Relaxed structures from a DFT study of randomly placed Si vacancies in Ni2Si (Pnma); 12.0 per 100 lattice sites, or 36% of the Si sites

They can include metastable forms, forms that only their symmetry keeps from distorting, and reference structures, such as a clean host or a free molecule. Many lattices were held, and may come from another functional. Learned potentials proposed many of the starting structures, and made any amorphous part.

A periodic cell (128 Ni and 41 Si atoms), relaxed in PBEsol with the lattice free:
169
Lattice="-9.4931 -3.6172 -6.703 -9.5915 3.6334 6.833 0.037 10.816 -6.7365" pbc="T T T"
Ni -9.154 6.115 -12.283
Ni -10.281 4.518 -10.595
Ni -9.957 8.09 -10.597
Ni -8.774 2.751 -9.732
Ni -8.664 6.348 -9.636
Si -10.977 6.339 -9.387
Ni -7.09 8.199 -8.911
Ni -11.991 4.37 -8.637
Ni -7.319 4.512 -8.55
Ni -12.103 8.088 -8.564
Ni -9.704 4.538 -8.183
Ni -9.691 0.845 -8.125
Ni -9.636 8.159 -8.091
Ni -4.684 7.842 -7.995
Ni -14.444 8.347 -7.97
Si -8.338 9.911 -7.46
Si -3.747 9.926 -7.505
Si -8.558 2.696 -7.447
Si -8.505 6.304 -7.398
Ni -6.268 6.347 -7.325
Ni -1.446 9.819 -7.342
Ni -10.908 2.705 -7.158
Ni -6.251 2.686 -7.143
Ni -11.091 6.264 -7.137
Ni -6.078 9.859 -7.148
Ni -11.298 9.994 -7.093
Ni -16.505 9.846 -6.928
Ni -7.772 0.877 -6.275
Ni -12.489 4.586 -6.285
Ni -12.856 8.026 -6.321
Ni -7.616 8.125 -6.338
Ni -12.615 0.829 -6.237
Ni -3.085 8.27 -6.222
Ni -8.108 4.473 -6.082
Si -10.449 -2.726 -6.028
Si -5.744 4.578 -6.035
Si -10.642 8.153 -5.975
Si -15.368 8.124 -5.919
Ni -4.512 6.448 -5.489
Ni -14.14 6.146 -5.362
Ni -14.218 9.992 -5.375
Ni -9.395 -0.695 -5.348
Ni -9.359 2.497 -5.295
Ni -9.332 6.437 -5.298
Ni -9.314 9.889 -5.342
Ni -4.525 2.714 -5.242
Ni -14.098 2.842 -5.24
Ni -4.502 9.911 -5.149
Ni -11.684 2.691 -4.872
Ni -6.899 6.255 -4.873
Ni -2.147 6.382 -4.859
Ni -2.091 10.073 -4.862
Ni -6.958 2.799 -4.764
Ni -16.477 6.447 -4.766
Ni -11.705 -1.076 -4.706
Ni -11.754 6.428 -4.732
Ni -11.787 9.79 -4.737
Ni -6.886 10.041 -4.725
Ni -6.924 -1.199 -4.519
Ni -16.57 10.42 -4.457
Si -8.111 0.867 -4.062
Si -12.864 4.493 -4.074
Ni -10.24 4.49 -4.051
Si -3.235 4.533 -4.102
Si -13.176 8.146 -4.103
Si -7.999 8.135 -4.119
Si -17.594 8.278 -4.103
Ni -10.471 11.683 -4.05
Si -12.831 0.912 -4.015
Si -17.618 4.528 -3.999
Si -3.324 8.221 -4.021
Si -8.244 11.727 -3.962
Ni -10.437 0.884 -3.773
Ni -5.701 0.929 -3.773
Ni -15.214 4.517 -3.784
Ni -5.495 4.538 -3.783
Ni -5.62 8.204 -3.8
Ni -10.224 8.13 -3.668
Ni -15.326 8.49 -3.585
Ni -14.762 11.506 -3.626
Ni -5.331 11.692 -3.641
Ni -15.064 0.921 -3.518
Ni -8.588 6.161 -3.023
Ni -3.975 6.342 -2.973
Ni -8.745 -0.929 -2.927
Ni -8.678 2.791 -2.946
Ni -13.559 6.298 -2.892
Ni -13.614 2.742 -2.806
Ni -3.809 2.705 -2.814
Ni -8.727 9.869 -2.833
Ni -13.387 -0.905 -2.737
Ni -13.339 9.946 -2.744
Si -10.979 -0.971 -2.571
Ni -5.022 -0.97 -2.631
Si -1.437 2.684 -2.6
Si -10.941 2.756 -2.617
Si -6.137 2.758 -2.566
Si -10.822 6.235 -2.634
Si -15.783 6.39 -2.583
Si -6.199 6.356 -2.624
Ni -4.022 9.942 -2.64
Si -11.015 10.027 -2.586
Ni -12.269 12.268 -2.435
Si -15.714 -0.913 -2.345
Ni -7.291 0.841 -1.883
Ni -2.534 0.758 -1.862
Ni -7.323 4.524 -1.854
Ni -2.514 4.668 -1.902
Ni -12.042 8.012 -1.94
Ni -7.362 8.18 -1.871
Ni -7.249 11.544 -1.936
Ni -12.188 0.986 -1.751
Ni -16.856 4.467 -1.831
Ni -12.128 4.522 -1.824
Ni -16.792 1.036 -1.707
Ni -9.812 11.644 -1.567
Ni -9.755 0.842 -1.355
Ni -4.908 1.108 -1.35
Ni -14.506 4.487 -1.36
Ni -9.73 4.557 -1.434
Ni -4.923 8.102 -1.377
Ni -4.898 4.464 -1.347
Ni -14.413 8.201 -1.329
Ni -9.778 8.658 -0.914
Ni -14.475 0.422 -0.822
Si -3.696 6.34 -0.662
Si -8.625 6.583 -0.733
Si -18.03 2.734 -0.608
Si -8.639 2.699 -0.649
Si -13.304 6.338 -0.607
Ni -6.212 9.903 -0.571
Ni -11.992 10.108 -0.61
Si -13.467 2.512 -0.526
Ni -1.763 2.742 -0.415
Ni -6.302 6.34 -0.354
Ni -11.082 2.662 -0.28
Ni -6.386 2.76 -0.299
Ni -11.02 6.416 -0.343
Ni -15.769 2.499 -0.134
Ni -8.171 11.297 0.236
Ni -7.943 0.929 0.525
Ni -3.274 0.956 0.515
Ni -8.011 4.62 0.495
Ni -12.59 8.149 0.523
Ni -7.543 8.214 0.521
Ni -12.778 4.439 0.582
Si -10.455 11.466 0.602
Ni -17.647 0.983 0.718
Ni -12.55 0.887 0.808
Si -5.667 0.916 0.826
Si -15.166 4.422 0.844
Si -10.471 4.55 0.854
Si -5.67 4.538 0.871
Ni -9.432 9.55 1.346
Ni -9.358 6.557 1.447
Ni -9.314 2.726 1.618
Ni -4.544 2.733 1.595
Ni -14.124 2.558 1.778
Ni -11.74 6.206 2.038
Ni -11.73 2.717 2.085
Ni -6.918 2.672 2.125
Ni -6.946 6.26 2.062
Si -8.142 4.48 2.803
Si -13.047 4.298 2.943
Ni -10.474 8.174 3.018
Ni -10.409 4.384 3.149
Ni -8.805 6.329 3.858
Ni -8.681 2.707 4.168
Ni -9.715 4.522 5.422

A periodic cell (128 Ni and 41 Si atoms), relaxed in PBEsol with the lattice free:
169
Lattice="4.7721 -10.901 0.0181 9.6768 7.3261 0.0114 0.025 -0.0118 13.2053" pbc="T T T"
Ni 6.968 -2.811 0.194
Ni 11.299 1.092 0.264
Si 3.246 -2.733 0.544
Si 3.922 -6.257 0.607
Ni 2.151 1.161 0.615
Si 8.073 4.278 0.64
Ni 10.37 -6.601 0.748
Si 13.009 -2.735 0.704
Ni 7.383 0.69 0.678
Ni 10.592 4.478 0.803
Ni 10.773 -2.554 0.869
Ni 5.045 1.908 0.941
Ni 4.948 -4.173 1.215
Ni 9.354 2.337 1.163
Ni 6.314 -6.303 1.301
Ni 5.069 -1.399 1.316
Ni 9.67 -0.499 1.29
Ni 4.881 -8.461 1.426
Ni 12.068 -4.689 1.548
Ni 9.757 6.743 1.501
Ni 2.559 -4.601 1.72
Ni 9.741 -4.444 1.755
Ni 2.402 -1.06 1.785
Ni 12.183 -0.701 1.762
Ni 7.345 -1.345 2.038
Ni 7.336 -4.088 2.055
Ni 7.036 2.845 2.114
Ni 7.508 -8.213 2.314
Ni 8.596 -6.259 2.475
Si 6.12 0.721 2.537
Si 10.766 1.044 2.543
Ni 3.848 0.659 2.579
Si 1.249 0.92 2.734
Ni 8.872 4.701 2.69
Ni 4.163 -6.309 2.776
Ni 3.815 -2.719 2.83
Ni 9.165 -2.468 2.773
Ni 8.473 0.692 2.853
Ni 13.056 -2.979 3.025
Ni 4.969 2.719 3.442
Ni 10.636 3.111 3.442
Ni 5.609 -4.449 3.568
Ni 5.496 -1.093 3.629
Ni 5.625 -7.948 3.699
Ni 0.751 -1.042 3.72
Ni 10.613 -0.932 3.669
Ni 11.007 -4.297 3.819
Si 8.452 2.739 3.845
Si 8.609 -4.408 3.875
Si 13.038 -0.887 3.872
Si 3.395 -4.515 3.952
Si 3.208 -0.899 3.995
Ni 7.078 4.432 4.438
Ni 7.138 -6.244 4.514
Ni 7.148 -2.671 4.472
Ni 7.009 0.97 4.642
Ni 11.918 1.012 4.594
Ni 2.334 1.169 4.687
Ni 2.2 -2.717 4.808
Ni 9.57 -6.154 4.875
Ni 9.518 0.933 5.008
Ni 4.666 -9.868 5.115
Ni 11.917 -2.513 5.112
Ni 4.636 0.843 5.062
Ni 9.427 4.531 5.126
Ni 4.702 -6.224 5.184
Ni 4.624 -2.717 5.243
Ni 9.569 -2.719 5.178
Si 5.832 2.773 5.65
Si 5.989 -4.519 5.789
Si 5.996 -0.841 5.776
Si 10.617 2.746 5.832
Si 5.969 -8.019 5.919
Ni 12.789 -4.549 5.915
Si 0.8 -0.891 5.932
Si 10.641 -0.834 5.997
Ni 8.318 -7.887 6.051
Ni 8.203 -4.561 6.12
Ni 8.222 -0.765 6.142
Ni 8.138 2.653 6.115
Ni 3.225 -4.59 6.213
Ni 3.132 -0.862 6.226
Ni 13.055 -0.604 6.173
Ni 6.317 4.612 6.845
Ni 6.465 -2.649 6.947
Ni 6.534 0.99 7.029
Ni 11.344 1.006 7.034
Ni 6.754 -6.266 7.069
Ni 1.448 -2.715 7.102
Ni 1.529 0.917 7.061
Si 3.831 1.077 7.198
Si 8.704 -2.67 7.284
Si 13.289 -2.67 7.265
Si 8.568 4.591 7.349
Si 3.743 -2.726 7.449
Ni 11.012 -2.632 7.466
Ni 9.797 -4.658 7.937
Ni 4.995 -0.822 7.929
Ni 4.971 -8.091 8.016
Ni 5.013 -4.583 7.962
Ni 5.041 2.792 8.128
Ni 9.836 2.758 8.085
Ni 9.759 -0.621 8.185
Ni 9.753 6.445 8.181
Ni 12.126 -4.595 8.345
Ni 7.374 2.917 8.339
Ni 12.285 -0.791 8.431
Ni 7.373 -8.214 8.54
Ni 2.564 -4.526 8.513
Ni 7.412 -4.295 8.558
Ni 2.509 -0.962 8.604
Ni 7.4 -0.935 8.66
Si 5.904 -2.65 9.135
Si 6.128 -6.323 9.204
Ni 8.663 -6.226 9.229
Si 6.043 -9.934 9.34
Ni 3.852 -6.299 9.35
Si 10.988 0.918 9.258
Si 6.27 0.997 9.258
Si 1.311 -2.803 9.394
Ni 9.176 -2.769 9.438
Ni 3.956 0.864 9.469
Ni 13.42 -2.561 9.638
Ni 8.696 1.394 9.647
Ni 3.754 -2.904 9.837
Ni 8.743 4.251 9.786
Ni 10.627 -4.523 10.29
Ni 11.04 -1.498 10.268
Si 12.917 -4.577 10.45
Ni 5.655 -4.459 10.434
Ni 5.397 -0.852 10.44
Ni 6.253 2.934 10.432
Ni 5.321 -8.132 10.46
Si 8.87 -0.745 10.47
Si 3.905 2.851 10.517
Ni 0.755 -0.883 10.561
Ni 10.8 2.664 10.624
Si 8.264 -4.506 10.753
Si 3.189 -0.892 10.776
Ni 7.217 -2.433 10.995
Ni 11.992 0.682 11.205
Ni 7.091 -6.425 11.287
Ni 7.184 0.66 11.329
Ni 2.432 1.264 11.371
Ni 9.567 -6.321 11.593
Ni 4.67 -6.252 11.68
Ni 2.028 -2.648 11.705
Ni 7.138 4.725 11.694
Ni 4.941 1.354 11.847
Ni 9.511 -2.954 11.897
Ni 12.03 -3.007 11.861
Ni 9.439 1.095 12.025
Ni 4.86 -9.952 12.111
Ni 4.827 -2.713 12.104
Ni 9.311 3.544 12.106
Ni 3.102 -4.615 12.359
Si 10.759 -0.907 12.452
Si 6.115 -4.729 12.618
Si 6.089 -0.807 12.63
Ni 13.094 -0.818 12.596
Ni 8.896 6.037 12.603
Si 5.966 -7.96 12.689
Ni 8.394 -1.062 12.679
Ni 7.029 2.609 12.722
Si 1.431 -0.777 12.83
Si 10.667 -4.625 12.856
Ni 3.726 -0.422 12.888
Ni 8.187 -7.679 13.12
Ni 8.285 -5.087 13.196

A periodic cell (128 Ni and 41 Si atoms), relaxed in PBEsol with the lattice free:
169
Lattice="-9.5648 -7.3114 0.067 -9.5552 7.2984 0.0065 0.0527 0.0575 -13.2581" pbc="T T T"
Ni -12.96 -3.324 -13.042
Si -11.084 0.624 -12.76
Ni -2.474 1.255 -12.751
Si -10.736 4.471 -12.789
Ni -6.802 1.072 -12.711
Ni -8.186 4.572 -12.69
Ni -3.666 -2.722 -12.646
Si -5.905 -2.427 -12.599
Ni -18.067 0.629 -12.557
Si -15.721 0.814 -12.512
Ni -14.473 -1.375 -12.26
Ni -8.137 -2.866 -12.231
Ni -11.997 2.624 -12.212
Ni -4.788 -0.373 -12.104
Ni -9.499 2.376 -12.102
Ni -9.608 -4.697 -11.966
Ni -9.319 -0.642 -12.027
Ni -4.642 2.341 -11.914
Ni -13.178 0.583 -11.785
Ni -14.439 2.609 -11.77
Ni -11.687 -1.393 -11.502
Ni -2.47 -1.081 -11.457
Ni -9.629 6.085 -11.548
Ni -16.737 -0.949 -11.343
Ni -7.002 -1.005 -11.246
Ni -7.157 2.876 -11.245
Ni -7.37 -4.992 -11.059
Ni -11.666 -4.312 -10.972
Si -13.327 -2.848 -10.89
Si -8.23 0.922 -10.77
Si -3.301 0.97 -10.735
Ni -10.469 -6.461 -10.643
Ni -9.861 -2.618 -10.613
Ni -5.043 -2.625 -10.543
Ni -10.788 1.038 -10.513
Ni -10.846 4.039 -10.542
Si -8.447 4.574 -10.436
Ni -15.434 -2.581 -10.308
Ni -15.198 0.553 -10.343
Ni -5.806 0.926 -10.334
Ni -12.908 2.651 -9.88
Ni -13.497 -0.919 -9.73
Ni -4.044 -0.751 -9.56
Ni -4.117 2.721 -9.554
Ni -9.455 -4.602 -9.533
Si -1.333 -0.967 -9.465
Ni -8.673 -0.885 -9.492
Ni -18.088 -0.598 -9.482
Ni -9.078 2.616 -9.537
Si -15.22 2.702 -9.502
Si -10.977 -0.933 -9.354
Ni -7.402 -3.12 -9.161
Si -6.293 2.789 -9.156
Si -6.29 -1.044 -9.133
Ni -12.062 -2.849 -8.767
Ni -16.907 1.312 -8.65
Ni -12.226 4.658 -8.662
Ni -12.151 0.852 -8.564
Ni -2.504 1.028 -8.63
Ni -7.368 4.634 -8.464
Ni -7.418 0.933 -8.412
Ni -9.774 4.671 -8.259
Ni -9.734 -6.421 -8.091
Ni -5.035 -2.686 -8.105
Ni -9.668 -2.595 -8.084
Ni -14.512 0.972 -8.06
Ni -14.507 -2.741 -8.021
Ni -9.819 0.827 -8.048
Ni -5.003 0.996 -7.926
Si -13.303 -0.9 -7.457
Si -13.317 2.773 -7.462
Si -8.501 -4.411 -7.4
Si -3.635 2.807 -7.374
Si -3.825 -0.887 -7.349
Ni -11.054 2.786 -7.33
Si -8.677 2.761 -7.332
Si -8.522 6.416 -7.345
Ni -10.941 -4.455 -7.143
Ni -15.819 -0.856 -7.103
Si -8.557 -0.856 -7.138
Ni -1.535 -0.902 -7.116
Ni -6.253 -4.395 -7.038
Ni -11.086 -0.902 -6.969
Ni -6.292 -0.96 -6.867
Ni -6.4 2.81 -6.897
Ni -12.565 0.95 -6.214
Ni -3.067 0.94 -6.235
Ni -17.514 0.967 -6.181
Ni -12.751 4.582 -6.219
Ni -12.72 -2.672 -6.111
Ni -7.911 4.609 -6.114
Ni -8.051 1.038 -5.977
Si -10.401 -6.335 -5.923
Ni -7.846 -2.652 -5.854
Si -10.473 4.554 -5.904
Si -15.304 0.984 -5.826
Si -15.188 -2.662 -5.735
Si -10.355 -2.653 -5.747
Si -5.84 0.973 -5.696
Ni -13.982 -0.755 -5.153
Ni -4.453 2.705 -5.162
Ni -9.242 -4.544 -5.149
Ni -4.512 -0.841 -5.137
Ni -14.057 2.766 -5.144
Ni -9.322 2.8 -5.1
Ni -9.278 6.389 -5.135
Ni -9.359 -0.706 -4.991
Ni -11.685 2.765 -4.899
Ni -6.894 -4.609 -4.696
Ni -11.638 -4.388 -4.674
Ni -2.112 -0.996 -4.653
Ni -16.4 -0.88 -4.625
Ni -11.668 -1.119 -4.484
Ni -6.983 -0.668 -4.543
Ni -6.843 2.875 -4.356
Si -3.158 0.956 -4.002
Ni -5.691 -2.654 -3.94
Si -12.642 0.99 -3.949
Si -12.958 4.516 -3.912
Si -8.387 4.611 -3.907
Ni -10.234 -6.413 -3.723
Ni -14.437 -2.682 -3.638
Ni -14.94 0.977 -3.556
Ni -10.331 1.086 -3.637
Ni -9.716 -2.675 -3.52
Ni -5.339 0.975 -3.482
Ni -10.603 4.227 -3.453
Ni -8.435 -4.916 -2.956
Ni -3.902 -0.894 -2.741
Ni -13.305 -0.728 -2.7
Ni -8.547 -0.666 -2.738
Ni -17.951 -0.63 -2.718
Ni -8.783 2.645 -2.738
Ni -3.592 2.747 -2.668
Si -10.693 -4.503 -2.628
Ni -13.315 2.742 -2.587
Si -10.672 6.362 -2.565
Si -6.068 -4.495 -2.514
Si -15.583 -0.841 -2.461
Si -6.183 -0.915 -2.411
Si -10.791 -0.778 -2.387
Si -5.737 2.846 -2.25
Ni -7.568 -2.814 -2.146
Ni -11.956 -2.65 -2.126
Ni -7.164 4.476 -2.085
Ni -2.38 0.861 -1.855
Ni -7.124 1.057 -1.861
Ni -11.944 1.012 -1.616
Ni -12.067 4.679 -1.56
Ni -16.733 0.994 -1.504
Ni -5.049 -2.678 -1.444
Ni -9.424 4.862 -1.441
Ni -9.626 -6.232 -1.336
Ni -14.375 -2.377 -1.308
Ni -10.574 2.784 -1.104
Ni -9.396 0.632 -0.957
Ni -14.314 0.828 -0.988
Ni -4.725 1.199 -0.898
Ni -9.751 -2.091 -0.835
Si -8.746 -4.244 -0.736
Si -8.149 2.641 -0.597
Ni -11.061 -4.262 -0.489
Ni -7.442 -1.059 -0.47
Ni -12.507 -1.026 -0.451
Si -3.457 -0.758 -0.528
Ni -16.522 -1.117 -0.421
Ni -6.529 -4.407 -0.265
Ni -1.179 -0.69 -0.294
Ni -6.079 3.54 -0.012
